Relaxed structures from a DFT study of an O vacancy near the interface of amorphous SiO2 on amorphous InGaZnO4

They can include metastable forms and reference structures, such as a clean host or a free molecule. Learned potentials proposed many of the starting structures, and made any amorphous part.

A periodic cell (Ga20In20O149Si35Zn20, charge +1, net moment 1 μB), relaxed in r2SCAN:
244
Lattice="11 0 0 0 11 0 0 0 26.3236" pbc="T T T"
Si 9.347 10.092 0.128
O 4.776 10.289 0.092
O 7.656 9.977 0.206
O 6.766 1.899 0.412
O 9.806 0.559 0.471
O 1.576 7.49 0.516
Zn 8.878 2.157 0.597
O 4.688 3.749 0.576
Zn 0.482 5.803 0.605
Ga 6.309 0.167 0.738
O 2.199 2.528 0.75
O 2.117 10.443 0.817
In 5.427 5.802 0.911
O 9.573 6.03 1.016
O 6.663 7.476 1.153
O 10.03 9.044 1.192
In 8.651 7.582 1.906
Ga 0.939 8.737 1.898
Zn 3.029 3.899 1.988
In 1.907 1.019 2.199
O 9.086 3.232 2.186
O 1.094 4.75 2.216
O 6.071 10.82 2.505
O 4.327 5.423 2.674
Zn 4.628 9.409 2.671
O 2.728 8.477 2.828
Ga 10.723 3.626 2.872
O 10.988 7.494 3.096
O 6.039 2.867 3.184
O 0.747 10.267 3.151
O 3.522 10.957 3.331
O 0.499 2.043 3.373
Zn 7.887 2.474 3.45
O 3.185 2.565 3.462
Zn 3.692 7.015 3.729
O 8.185 8.568 3.683
Ga 5.575 4.534 3.787
O 7.036 5.652 3.909
Zn 0.821 5.926 3.913
Zn 7.417 10.307 3.864
In 5.04 1.24 4.01
Ga 2.267 9.856 4.147
O 8.574 0.839 4.246
O 5.156 8.257 4.231
O 10.382 4.538 4.508
In 10.658 0.621 4.674
Zn 6.855 7.433 4.848
In 9.989 8.196 4.794
O 2.446 6.167 4.944
Ga 2.558 2.235 5.171
In 8.424 4.939 5.348
O 6.18 10.934 5.287
O 1.767 0.584 5.424
O 4.794 4.613 5.458
O 7.291 3.169 5.627
O 2.69 9.039 5.704
O 10.583 9.855 5.79
O 4.264 1.923 5.948
O 8.627 6.957 5.852
Zn 5.039 9.367 5.937
O 0.236 7.007 6.099
O 10.099 1.863 6.332
O 1.861 3.588 6.264
Zn 10.867 3.657 6.334
Ga 3.166 4.98 6.27
In 7.909 1.228 6.369
Ga 1.949 7.539 6.487
Ga 5.639 3.498 6.731
O 6.21 7.968 6.878
O 9.428 4.765 7.282
In 2.01 10.501 7.26
O 3.198 6.454 7.404
Ga 10.006 6.618 7.472
O 8.142 10.491 7.507
O 4.256 10.168 7.575
Ga 4.515 0.986 7.682
O 6.14 1.845 7.658
Zn 10.018 9.832 7.657
O 6.495 4.891 7.762
O 3.973 3.94 7.904
Ga 7.51 8.787 7.902
Zn 5.317 6.618 8.027
O 1.597 8.608 8.151
O 2.761 1.278 8.289
Zn 10.365 1.663 8.338
O 9.22 8.102 8.283
O 8.486 2.221 8.5
Ga 2.406 3.069 8.493
O 0.329 10.992 8.466
Ga 7.944 4.032 8.613
O 0.404 6.122 8.719
O 0.563 3.242 8.761
Ga 6.853 1.455 9.448
In 2.264 6.982 9.383
O 4.364 7.64 9.463
Ga 10.78 4.68 9.648
O 6.837 9.047 9.615
O 5.056 0.707 9.723
In 4.774 9.619 9.739
Zn 4.905 4.228 9.802
O 8.944 4.958 9.882
O 6.622 3.252 10.047
Zn 0.902 9.656 9.967
O 3.174 3.093 10.279
O 3.411 5.626 10.58
O 6.202 5.949 10.578
O 2.829 10.108 10.714
In 3.105 1.131 10.846
O 10.233 10.296 10.781
In 8.318 9.559 10.948
O 7.629 0.679 10.958
O 1.358 8.023 11.082
Ga 7.932 5.868 11.169
O 0.523 4.978 11.317
Ga 4.737 6.798 11.252
O 9.715 2.547 11.391
Zn 2.389 4.293 11.581
Ga 10.456 0.888 11.692
O 8.931 7.333 11.663
O 1.199 1.493 11.822
In 7.698 2.638 11.895
O 4.766 8.553 11.997
In 0.15 6.9 12.348
Zn 10.569 3.842 12.601
O 7.757 4.666 12.572
In 2.683 8.952 12.678
O 5.709 2.686 12.838
O 7.556 9.446 12.906
O 3.574 1.147 12.96
O 4.504 5.877 13.073
O 9.897 0.058 13.343
O 2.138 6.949 13.446
O 2.456 4.238 13.487
Ga 5.745 9.146 13.53
Zn 8.52 7.857 13.587
O 5.884 0.128 13.669
Zn 7.883 0.191 13.742
Si 4.99 1.471 13.675
In 6.009 4.571 13.681
O 10.271 5.512 13.66
O 10.419 8.412 13.665
O 1.351 10.256 13.72
In 1.684 1.609 13.875
Si 3.064 5.687 13.927
O 8.173 2.079 14.04
O 10.809 2.643 14.085
Si 10.808 9.914 14.098
O 6.602 7.654 14.401
O 4.064 9.156 14.473
Si 9.446 2.538 14.966
O 4.687 2.088 15.136
Si 9.794 5.451 15.201
O 8.657 6.631 15.405
O 9.12 4.025 15.531
O 6.392 5.206 15.522
O 3.463 5.691 15.508
Si 7.006 6.67 15.644
O 10.393 10.057 15.669
O 1.773 1.717 15.856
Si 4.026 9.538 16.066
O 9.665 1.54 16.213
O 0.05 5.716 16.16
O 5.373 10.413 16.302
O 7.902 10.662 16.406
O 2.664 10.296 16.452
Si 9.491 10.991 16.628
Si 4.804 2.237 16.756
Si 2.318 0.789 17.024
Si 3.618 5.107 17.024
O 4.486 3.76 17.065
O 6.655 7.309 17.076
O 4.198 8.296 17.056
Si 6.528 0.075 17.205
O 6.282 1.685 17.177
O 3.738 1.353 17.58
O 2.117 4.877 17.595
Si 0.627 5.512 17.646
Si 5.264 7.435 17.913
O 4.471 6.042 18.044
O 9.884 10.749 18.163
O 1.303 0.744 18.271
O 0.694 7 18.29
O 10.631 4.569 18.51
O 6.534 10.546 18.726
Si 10.902 0.654 19.054
O 10.148 2.071 19.241
O 5.747 8.101 19.314
O 2.701 8.13 19.646
Si 1.276 7.362 19.743
Si 10.411 3.569 19.763
Si 5.914 9.621 19.902
O 4.399 10.025 20.322
O 3.218 3.888 20.354
O 1.507 5.981 20.532
O 0.266 8.338 20.549
O 0.165 10.98 20.483
Si 4.813 3.925 20.636
O 0.733 3.494 20.675
O 9.184 4.093 20.707
O 5.153 5.503 20.883
Si 3.385 8.909 20.9
Si 1.905 4.513 21.049
O 6.777 9.762 21.251
Si 0.63 9.71 21.352
O 2.216 9.696 21.684
O 4.098 7.796 21.858
O 5.076 3.082 22.009
Si 5.027 6.5 22.141
Si 8.9 3.966 22.296
O 6.529 6.982 22.435
O 7.64 3.008 22.567
O 2.079 4.672 22.643
O 6.122 0.842 22.83
O 10.889 9.78 22.763
Si 6.804 10.373 22.775
O 8.947 8.038 22.866
Si 6.184 2.439 22.992
O 10.247 3.45 23.02
O 8.582 5.409 23.028
O 8.386 10.61 23.09
Si 7.899 6.883 23.239
O 4.444 5.632 23.409
Si 9.476 9.474 23.433
Si 2.984 5.074 23.904
O 6.135 9.397 23.855
O 5.821 2.873 24.517
Si 10.626 3.444 24.599
O 2.366 6.36 24.699
O 0.791 2.355 24.846
O 3.014 3.723 24.817
O 7.618 6.925 24.848
O 9.718 9.434 25.02
O 2.859 9.097 25.081
O 3.046 0.939 25.156
O 10.95 4.933 25.202
O 9.181 3.168 25.328
Si 2.3 2.386 25.452
In 8.747 5.266 25.645
In 6.216 8.458 25.643
Si 2.77 7.578 25.697
Si 3.179 10.48 25.911
Si 5.989 3.213 26.09
O 4.325 7.278 26.177
O 6.916 4.553 26.313

A periodic cell (Ga20In20O149Si35Zn20, charge +1, net moment 1 μB), relaxed in r2SCAN:
244
Lattice="11 0 0 0 11 0 0 0 26.3236" pbc="T T T"
Si 9.347 10.099 0.128
O 4.779 10.295 0.081
O 7.655 9.983 0.203
O 6.763 1.904 0.421
O 9.804 0.564 0.481
O 1.569 7.495 0.518
Zn 8.874 2.162 0.6
O 4.684 3.755 0.583
Zn 0.476 5.807 0.609
Ga 6.308 0.171 0.74
O 2.197 2.533 0.752
O 2.123 10.451 0.819
In 5.422 5.808 0.917
O 9.567 6.035 1.017
O 6.656 7.484 1.155
O 10.026 9.045 1.188
In 8.644 7.587 1.905
Ga 0.931 8.736 1.903
Zn 3.022 3.903 1.993
In 1.901 1.022 2.2
O 9.077 3.238 2.188
O 1.085 4.753 2.22
O 6.063 10.819 2.506
O 4.317 5.427 2.678
Zn 4.62 9.409 2.679
O 2.719 8.479 2.832
Ga 10.714 3.627 2.874
O 10.978 7.495 3.098
O 6.028 2.868 3.188
O 0.739 10.268 3.15
O 3.514 10.958 3.336
O 0.488 2.043 3.372
Zn 7.876 2.476 3.446
O 3.173 2.567 3.465
Zn 3.681 7.017 3.735
O 8.176 8.57 3.683
Ga 5.563 4.535 3.792
O 7.024 5.653 3.911
Zn 0.809 5.926 3.919
Zn 7.409 10.309 3.864
In 5.031 1.242 4.015
Ga 2.256 9.86 4.15
O 8.564 0.844 4.246
O 5.146 8.257 4.238
O 10.372 4.536 4.511
In 10.647 0.622 4.674
In 9.978 8.197 4.795
O 2.434 6.167 4.948
Zn 6.847 7.435 4.851
Ga 2.544 2.233 5.173
In 8.414 4.938 5.346
O 6.173 10.935 5.287
O 1.754 0.581 5.423
O 4.78 4.614 5.463
O 7.279 3.171 5.633
O 2.675 9.04 5.705
O 10.564 9.858 5.793
O 4.248 1.923 5.949
O 8.616 6.956 5.851
Zn 5.033 9.371 5.941
O 0.225 7.008 6.099
O 10.092 1.856 6.34
O 1.844 3.587 6.264
Zn 10.851 3.651 6.338
Ga 3.15 4.976 6.274
In 7.9 1.227 6.37
Ga 1.938 7.539 6.488
Ga 5.624 3.497 6.734
O 6.201 7.971 6.884
O 9.417 4.765 7.282
In 1.988 10.499 7.264
O 3.192 6.455 7.405
Ga 9.994 6.617 7.469
O 8.12 10.494 7.524
O 6.121 1.839 7.649
O 4.242 10.162 7.577
Ga 4.491 0.983 7.686
Zn 9.998 9.832 7.659
O 6.474 4.892 7.771
O 3.955 3.939 7.909
Ga 7.496 8.785 7.92
Zn 5.283 6.616 8.002
O 1.586 8.605 8.151
O 2.735 1.276 8.277
O 9.209 8.1 8.284
Zn 10.35 1.659 8.358
O 8.47 2.221 8.492
Ga 2.392 3.062 8.501
O 0.308 10.982 8.481
Ga 7.924 4.028 8.615
O 0.398 6.122 8.716
O 0.55 3.241 8.776
Ga 6.83 1.448 9.425
In 2.252 6.993 9.386
O 4.365 7.628 9.472
Ga 10.763 4.687 9.643
O 6.831 9.036 9.638
O 5.027 0.708 9.715
In 4.763 9.615 9.739
Zn 4.891 4.215 9.816
O 8.927 4.963 9.873
O 6.609 3.239 10.043
Zn 0.889 9.671 9.994
O 3.165 3.09 10.285
O 3.37 5.631 10.595
O 6.178 5.902 10.642
O 2.823 10.111 10.718
O 10.244 10.325 10.838
O 7.58 0.657 10.929
In 3.099 1.131 10.885
In 8.318 9.59 10.963
O 1.346 8.021 11.088
Ga 7.928 5.866 11.172
O 0.461 4.981 11.338
Ga 4.714 6.785 11.262
O 9.684 2.514 11.396
Zn 2.31 4.296 11.542
O 8.914 7.337 11.666
Ga 10.5 0.902 11.784
O 1.217 1.572 11.865
In 7.668 2.579 11.887
O 4.75 8.535 12.008
In 0.13 6.919 12.366
Zn 10.356 3.91 12.585
O 7.82 4.625 12.561
In 2.674 8.934 12.69
O 5.718 2.696 12.844
O 7.549 9.467 12.923
O 3.571 1.198 12.99
O 4.491 5.814 13.079
O 9.899 0.07 13.401
O 2.131 6.881 13.437
O 2.444 4.17 13.481
Ga 5.743 9.146 13.528
Zn 8.51 7.87 13.592
O 5.876 0.138 13.686
Si 4.998 1.488 13.692
In 6.064 4.579 13.673
O 10.227 5.555 13.692
O 10.389 8.414 13.692
O 1.358 10.194 13.687
Zn 7.887 0.176 13.838
In 1.766 2.004 13.873
Si 3.061 5.636 13.931
O 8.155 2.082 14.066
O 10.764 2.721 14.069
Si 10.835 9.912 14.116
O 6.611 7.628 14.372
O 4.077 9.131 14.48
Si 9.429 2.559 14.981
O 4.704 2.13 15.148
Si 9.774 5.468 15.239
O 6.382 5.212 15.528
O 3.44 5.627 15.511
O 8.646 6.646 15.478
O 9.091 4.04 15.561
Si 6.993 6.678 15.653
O 10.432 10.058 15.696
O 1.779 1.799 15.85
Si 4.014 9.558 16.059
O 9.683 1.55 16.212
O 0.055 5.705 16.172
O 5.379 10.409 16.299
O 2.657 10.345 16.393
O 7.913 10.675 16.372
Si 9.509 10.998 16.624
Si 4.815 2.244 16.773
Si 2.31 0.828 16.988
Si 3.61 5.09 17.044
O 4.506 3.762 17.117
O 6.599 7.351 17.054
O 4.143 8.336 17.084
Si 6.539 0.069 17.195
O 6.29 1.679 17.186
O 3.736 1.355 17.572
O 2.11 4.854 17.614
Si 0.628 5.51 17.66
Si 5.221 7.464 17.914
O 4.441 6.064 18.04
O 1.281 0.758 18.225
O 9.86 10.765 18.17
O 0.714 7.002 18.291
O 10.62 4.586 18.528
O 6.553 10.531 18.713
Si 10.899 0.666 19.043
O 10.149 2.082 19.248
O 5.729 8.107 19.316
Si 1.289 7.369 19.746
O 2.712 8.14 19.653
Si 10.405 3.578 19.775
Si 5.917 9.627 19.898
O 4.405 10.043 20.323
O 3.215 3.881 20.36
O 1.52 5.989 20.535
O 0.275 8.345 20.546
O 0.188 10.988 20.465
Si 4.809 3.929 20.644
O 0.728 3.506 20.686
O 9.175 4.096 20.717
O 5.135 5.511 20.886
Si 3.393 8.924 20.906
Si 1.907 4.518 21.054
O 6.78 9.77 21.247
Si 0.637 9.72 21.345
O 2.221 9.707 21.689
O 4.107 7.813 21.866
O 5.074 3.09 22.02
Si 5.027 6.509 22.145
Si 8.896 3.97 22.306
O 6.535 6.979 22.428
O 7.636 3.012 22.579
O 2.083 4.679 22.648
O 6.117 0.846 22.835
O 10.885 9.795 22.75
Si 6.803 10.377 22.773
O 8.948 8.045 22.871
Si 6.18 2.442 23.001
O 10.245 3.454 23.026
O 8.584 5.414 23.041
O 8.384 10.617 23.088
Si 7.899 6.89 23.244
O 4.444 5.645 23.416
Si 9.477 9.484 23.43
O 6.137 9.393 23.848
Si 2.985 5.083 23.909
O 5.818 2.876 24.525
Si 10.625 3.449 24.604
O 2.362 6.367 24.703
O 0.792 2.362 24.849
O 3.015 3.731 24.823
O 7.612 6.932 24.851
O 9.725 9.451 25.016
O 2.855 9.103 25.083
O 3.046 0.947 25.156
O 10.947 4.939 25.206
O 9.18 3.172 25.332
Si 2.3 2.394 25.455
In 8.742 5.271 25.646
In 6.209 8.466 25.643
Si 2.765 7.585 25.701
Si 3.18 10.487 25.909
Si 5.986 3.218 26.098
O 4.319 7.284 26.183
O 6.912 4.559 26.319

A periodic cell (Ga20In20O149Si35Zn20, charge +1, net moment 1 μB), relaxed in r2SCAN:
244
Lattice="11 0 0 0 11 0 0 0 26.3236" pbc="T T T"
Si 9.354 10.08 0.145
O 7.664 9.98 0.166
O 6.76 1.895 0.388
O 1.536 7.47 0.421
O 9.812 0.546 0.496
O 4.649 3.741 0.52
Zn 8.868 2.133 0.641
Zn 0.465 5.774 0.626
Ga 6.309 0.158 0.72
O 2.192 2.551 0.72
O 2.198 10.499 0.767
In 5.379 5.798 0.913
O 9.563 6.011 1.014
O 6.636 7.458 1.118
O 10.001 9.001 1.194
In 8.616 7.537 1.935
Ga 0.879 8.659 1.928
Zn 2.963 3.904 2.027
In 1.889 1.003 2.18
O 9.027 3.253 2.188
O 1.054 4.733 2.224
O 6.03 10.786 2.467
O 4.271 5.393 2.66
Zn 4.598 9.373 2.697
O 2.655 8.432 2.807
Ga 10.678 3.603 2.875
O 10.922 7.437 3.099
O 0.716 10.237 3.103
O 5.987 2.853 3.153
O 0.434 1.998 3.314
O 3.494 10.913 3.326
O 3.123 2.524 3.442
Zn 7.837 2.475 3.465
Zn 3.634 6.986 3.728
O 8.142 8.555 3.683
Ga 5.54 4.52 3.778
Zn 7.379 10.296 3.846
O 7 5.642 3.875
In 5.002 1.22 3.994
Zn 0.757 5.889 3.971
Ga 2.215 9.836 4.137
O 8.533 0.827 4.223
O 5.103 8.216 4.223
O 10.353 4.489 4.52
In 10.611 0.598 4.656
Zn 6.816 7.415 4.846
In 9.94 8.177 4.807
O 2.406 6.132 4.954
Ga 2.515 2.196 5.165
In 8.392 4.923 5.322
O 6.141 10.912 5.264
O 1.718 0.547 5.389
O 4.753 4.594 5.449
O 7.244 3.155 5.614
O 2.65 9.011 5.69
O 8.586 6.934 5.848
O 10.587 9.829 5.78
O 4.22 1.889 5.922
Zn 5.004 9.353 5.926
O 0.205 6.98 6.096
O 10.046 1.801 6.346
O 1.806 3.547 6.257
Ga 3.119 4.936 6.269
In 7.864 1.2 6.358
Zn 10.803 3.595 6.371
Ga 1.921 7.513 6.493
Ga 5.596 3.476 6.72
O 6.182 7.957 6.851
In 1.944 10.462 7.246
O 9.374 4.743 7.266
O 3.198 6.428 7.397
Ga 9.987 6.578 7.478
O 8.104 10.453 7.488
O 6.08 1.821 7.633
Zn 9.975 9.8 7.635
O 4.229 10.12 7.582
Ga 4.457 0.946 7.664
O 6.422 4.888 7.779
O 3.903 3.882 7.881
Zn 5.24 6.592 7.912
Ga 7.483 8.747 7.902
O 2.696 1.231 8.226
O 1.609 8.561 8.165
O 9.201 8.066 8.28
Zn 10.28 1.601 8.385
Ga 2.315 3.004 8.446
O 8.415 2.225 8.495
O 0.274 10.936 8.484
Ga 7.897 4.039 8.596
O 0.478 3.199 8.728
O 0.425 6.068 8.695
Ga 6.772 1.481 9.417
In 2.287 6.93 9.388
O 4.45 7.547 9.501
Ga 10.768 4.652 9.643
O 6.834 8.996 9.629
O 4.988 0.706 9.704
In 4.762 9.587 9.735
Zn 4.761 4.078 9.782
O 8.927 5.001 9.815
O 6.55 3.283 10.047
Zn 0.9 9.615 9.986
O 3.048 3.048 10.249
O 3.462 5.545 10.59
O 2.816 10.084 10.707
O 7.545 0.644 10.88
In 3.093 1.101 10.899
In 8.332 9.606 10.914
O 10.28 10.278 10.877
O 1.405 7.957 11.087
Ga 8.115 5.849 11.241
O 0.434 4.956 11.344
O 6.292 5.891 11.321
Ga 4.715 6.795 11.306
O 9.714 2.443 11.354
Zn 2.286 4.284 11.552
O 9.031 7.355 11.699
Ga 10.544 0.866 11.804
O 1.244 1.541 11.9
In 7.705 2.508 11.889
O 4.749 8.583 11.993
In 0.155 6.92 12.4
O 8.134 4.504 12.548
Zn 10.252 3.917 12.59
In 2.684 8.923 12.697
O 5.778 2.769 12.832
O 7.564 9.5 12.877
O 3.612 1.294 12.978
O 4.392 5.931 13.135
In 6.141 4.795 13.315
O 9.935 0.061 13.434
O 2.421 4.205 13.498
O 2.068 6.925 13.529
Ga 5.761 9.197 13.496
Zn 8.542 7.941 13.6
O 5.903 0.195 13.66
Si 5.046 1.567 13.676
O 10.417 8.419 13.749
O 1.399 10.189 13.711
Zn 7.921 0.167 13.848
O 10.323 5.559 13.755
In 1.788 2.063 13.877
Si 3.009 5.672 13.987
O 8.185 2.054 14.1
O 10.769 2.726 14.061
Si 10.879 9.914 14.148
O 6.659 7.719 14.389
O 4.112 9.158 14.478
Si 9.454 2.56 14.997
O 4.727 2.144 15.151
O 6.391 5.208 15.272
Si 9.793 5.472 15.264
O 8.65 6.633 15.481
O 9.136 4.036 15.606
O 3.364 5.642 15.577
Si 6.992 6.645 15.582
O 10.498 10.073 15.736
O 1.806 1.825 15.857
Si 4.061 9.583 16.05
O 9.732 1.566 16.246
O 0.044 5.738 16.246
O 5.426 10.432 16.29
O 2.709 10.371 16.412
O 7.964 10.687 16.392
Si 9.56 0.013 16.64
Si 4.863 2.283 16.758
Si 2.363 0.86 16.983
O 6.578 7.205 17.034
O 4.562 3.803 17.133
Si 3.603 5.087 17.083
O 4.189 8.364 17.087
Si 6.581 0.097 17.183
O 6.332 1.706 17.191
O 3.78 1.403 17.571
O 2.107 4.818 17.691
Si 0.646 5.52 17.699
Si 5.232 7.441 17.898
O 4.379 6.091 18.097
O 1.343 0.783 18.238
O 9.914 10.769 18.193
O 0.78 7.002 18.357
O 10.656 4.62 18.621
O 6.588 10.544 18.701
Si 10.962 0.669 19.042
O 10.201 2.083 19.263
O 5.777 8.093 19.293
Si 10.397 3.567 19.806
Si 1.325 7.403 19.802
O 2.787 8.088 19.757
Si 5.979 9.613 19.868
O 3.235 3.869 20.128
O 4.476 10.032 20.341
O 0.27 0.031 20.484
O 0.333 8.399 20.586
O 9.166 4.061 20.738
O 1.478 6.019 20.662
O 0.724 3.503 20.772
Si 1.921 4.516 20.866
Si 3.469 8.941 20.962
O 5.077 5.481 21.078
O 6.862 9.746 21.208
Si 4.288 4.123 21.317
Si 0.709 9.776 21.38
O 2.296 9.743 21.719
O 5.038 2.925 21.991
O 4.194 7.861 21.964
Si 8.895 3.952 22.329
O 2.84 4.583 22.335
Si 5.162 6.611 22.255
O 6.7 6.997 22.329
O 7.59 3.041 22.578
Si 6.872 10.319 22.744
O 6.172 0.787 22.831
O 10.965 9.855 22.785
O 9.092 8.034 22.879
Si 6.195 2.369 23.024
O 10.233 3.399 23.036
O 8.65 5.407 23.04
O 8.443 10.591 23.072
Si 8.017 6.903 23.243
Si 9.56 9.493 23.45
O 4.672 5.733 23.588
O 6.207 9.303 23.781
Si 3.176 5.147 23.941
O 5.772 2.842 24.504
O 2.371 6.427 24.497
Si 10.618 3.42 24.623
O 2.976 3.775 24.748
O 0.812 2.35 24.808
O 7.659 6.936 24.825
O 2.848 9.128 25.02
O 9.78 9.46 25.031
O 3.086 0.988 25.088
O 10.963 4.915 25.185
Si 2.309 2.4 25.44
O 9.183 3.143 25.354
Si 2.736 7.608 25.625
In 6.216 8.463 25.636
In 8.73 5.247 25.669
Si 3.216 10.515 25.845
Si 5.97 3.203 26.086
O 4.27 7.252 26.115
O 6.878 4.556 26.261
O 4.829 10.303 26.262

A periodic cell (Ga20In20O149Si35Zn20, charge +2), relaxed in HSE06:
244
Lattice="11 0 0 0 11 0 0 0 26.3236" pbc="T T T"
O 4.842 10.339 -0.001
Si 9.38 10.071 0.068
O 7.693 9.984 0.215
O 9.855 0.542 0.334
O 6.785 1.909 0.384
Zn 8.935 2.131 0.527
O 4.689 3.771 0.534
O 1.653 7.468 0.483
Zn 0.525 5.8 0.639
Ga 6.332 0.177 0.729
O 2.208 2.527 0.706
O 2.219 10.48 0.8
In 5.471 5.803 0.967
O 9.628 6.027 1.058
O 6.77 7.426 1.121
O 10.086 9.036 1.127
In 8.732 7.608 1.912
Ga 0.97 8.714 1.92
Zn 3.026 3.887 1.996
O 9.109 3.207 2.117
In 1.928 1.014 2.189
O 1.101 4.73 2.23
O 6.063 10.815 2.482
O 4.34 5.408 2.682
Zn 4.619 9.418 2.73
O 2.718 8.471 2.84
Ga 10.723 3.601 2.862
O 10.979 7.489 3.089
O 0.761 10.264 3.105
O 6.028 2.851 3.2
O 0.474 2.003 3.325
O 3.159 2.531 3.439
Zn 7.882 2.456 3.355
O 3.521 10.947 3.363
O 8.204 8.585 3.655
Ga 5.562 4.509 3.824
Zn 3.673 7.005 3.753
Zn 7.423 10.321 3.848
O 7.019 5.617 3.907
Zn 0.788 5.902 3.949
In 5.035 1.232 4.021
O 8.562 0.867 4.225
O 5.154 8.236 4.235
Ga 2.236 9.873 4.166
O 10.352 4.498 4.488
In 10.635 0.629 4.668
Zn 6.867 7.422 4.815
In 9.978 8.181 4.796
O 2.428 6.155 4.96
Ga 2.541 2.201 5.161
In 8.418 4.921 5.331
O 6.181 10.934 5.265
O 1.733 0.557 5.404
O 4.757 4.595 5.478
O 7.249 3.193 5.678
O 2.653 9.029 5.706
O 10.577 9.849 5.74
O 8.616 6.936 5.794
O 4.238 1.892 5.922
Zn 5.065 9.373 5.946
O 0.227 7.005 6.094
O 1.815 3.568 6.195
O 10.056 1.826 6.345
Ga 3.117 4.94 6.28
In 7.881 1.244 6.364
Zn 10.828 3.616 6.367
Ga 1.941 7.526 6.501
Ga 5.603 3.495 6.754
O 6.222 7.974 6.87
O 9.397 4.774 7.257
In 1.967 10.469 7.261
O 3.205 6.434 7.405
Ga 10.01 6.595 7.468
O 8.124 10.481 7.455
Zn 9.989 9.822 7.602
O 4.253 10.134 7.585
Ga 4.464 0.957 7.673
O 6.077 1.835 7.654
O 6.397 4.895 7.84
O 3.879 3.88 7.891
Zn 5.246 6.631 7.923
Ga 7.503 8.791 7.915
O 2.704 1.238 8.201
O 9.213 8.085 8.231
O 1.635 8.574 8.167
Zn 10.293 1.618 8.388
O 8.416 2.241 8.493
Ga 2.332 2.99 8.5
O 0.286 10.941 8.468
Ga 7.88 4.038 8.631
O 0.501 3.226 8.716
O 0.438 6.093 8.691
Ga 6.764 1.494 9.434
In 2.294 6.954 9.396
O 4.456 7.572 9.516
Ga 10.773 4.679 9.628
O 6.853 9.053 9.631
O 4.982 0.706 9.715
In 4.765 9.6 9.747
Zn 4.77 4.085 9.789
O 8.933 5.009 9.81
Zn 0.9 9.632 10.011
O 6.555 3.282 10.063
O 3.066 3.027 10.278
O 3.464 5.557 10.569
O 2.832 10.095 10.72
O 7.536 0.66 10.883
O 10.264 10.306 10.863
In 3.119 1.096 10.971
In 8.322 9.643 10.957
O 1.409 7.958 11.091
Ga 8.112 5.842 11.248
O 0.443 4.959 11.324
O 6.289 5.892 11.318
Ga 4.716 6.792 11.32
O 9.718 2.422 11.365
Zn 2.296 4.302 11.552
O 9.023 7.348 11.692
Ga 10.558 0.862 11.844
O 1.263 1.52 11.94
In 7.718 2.485 11.926
O 4.737 8.567 12.02
In 0.153 6.917 12.396
O 8.111 4.487 12.531
Zn 10.265 3.904 12.575
In 2.687 8.899 12.725
O 5.796 2.758 12.866
O 7.555 9.493 12.892
O 3.626 1.311 13.019
O 4.391 5.897 13.129
In 6.144 4.781 13.325
O 9.933 0.029 13.438
O 2.417 4.199 13.492
O 2.078 6.906 13.511
Ga 5.758 9.187 13.522
Zn 8.538 7.922 13.605
O 5.907 0.188 13.686
Si 5.062 1.564 13.718
O 10.283 5.553 13.71
O 10.414 8.396 13.736
O 1.392 10.143 13.713
Zn 7.917 0.136 13.935
In 1.802 2.086 13.909
Si 3.01 5.657 13.992
O 8.208 2.032 14.086
O 10.78 2.715 14.051
Si 10.875 9.883 14.151
O 6.67 7.728 14.426
O 4.113 9.174 14.49
Si 9.469 2.544 14.988
O 4.743 2.139 15.188
Si 9.797 5.451 15.235
O 6.397 5.211 15.264
O 8.662 6.612 15.481
O 9.138 4.019 15.578
O 3.355 5.618 15.575
Si 7.008 6.634 15.6
O 10.466 10.033 15.728
O 1.806 1.789 15.869
Si 4.063 9.584 16.066
O 9.748 1.538 16.221
O 0.09 5.692 16.155
O 5.415 10.449 16.319
O 2.709 10.351 16.446
O 7.946 10.711 16.374
Si 9.552 10.994 16.631
Si 4.846 2.277 16.799
Si 2.35 0.838 17.011
Si 3.571 5.081 17.093
O 6.601 7.165 17.063
O 4.226 8.344 17.061
Si 6.575 0.105 17.205
O 6.314 1.707 17.243
O 4.525 3.794 17.161
O 3.759 1.395 17.599
O 2.08 4.827 17.701
Si 0.605 5.501 17.65
Si 5.239 7.416 17.893
O 4.361 6.088 18.088
O 9.896 10.741 18.177
O 1.317 0.755 18.252
O 0.664 6.996 18.277
O 10.54 4.616 18.49
O 6.615 10.523 18.711
Si 10.914 0.677 19.024
O 10.132 2.081 19.16
O 5.75 8.086 19.298
O 2.655 8.15 19.601
Si 10.328 3.571 19.69
Si 1.212 7.422 19.71
Si 5.922 9.62 19.848
O 4.394 10.058 20.201
O 0.166 0.08 20.495
O 0.227 8.447 20.468
O 0.661 3.535 20.602
O 1.401 6.085 20.597
O 3.138 4.035 20.722
O 9.108 4.026 20.664
O 5.338 5.512 20.792
Si 3.352 8.989 20.79
Si 1.677 4.614 21.14
O 6.704 9.721 21.249
Si 0.618 9.78 21.313
Si 4.514 4.285 21.445
O 2.213 9.755 21.618
O 4.096 7.863 21.755
O 5.224 2.983 21.943
Si 5.071 6.636 21.941
Si 8.892 3.933 22.258
O 7.713 2.9 22.609
O 6.441 6.971 22.619
O 10.902 9.76 22.738
O 1.683 4.75 22.753
O 4.197 5.335 22.85
O 8.926 8.015 22.787
Si 6.819 10.322 22.767
O 6.122 0.781 22.895
O 8.508 5.388 22.89
Si 6.268 2.361 23.036
O 10.256 3.499 22.99
O 8.407 10.582 22.998
Si 7.926 6.852 23.241
Si 9.476 9.441 23.372
Si 2.792 5.046 23.858
O 6.219 9.337 23.868
O 5.839 2.904 24.498
Si 10.653 3.496 24.562
O 2.595 6.432 24.611
O 3.002 3.709 24.724
O 0.791 2.375 24.798
O 7.736 6.89 24.849
O 9.673 9.374 24.96
O 3.054 0.951 25.091
O 2.924 9.113 25.07
O 0.019 4.96 25.192
O 9.217 3.231 25.305
Si 2.289 2.369 25.42
In 8.778 5.264 25.735
Si 2.869 7.615 25.71
In 6.314 8.452 25.67
Si 3.243 10.512 25.877
Si 6.001 3.225 26.087
O 4.41 7.299 26.2
O 6.921 4.563 26.309
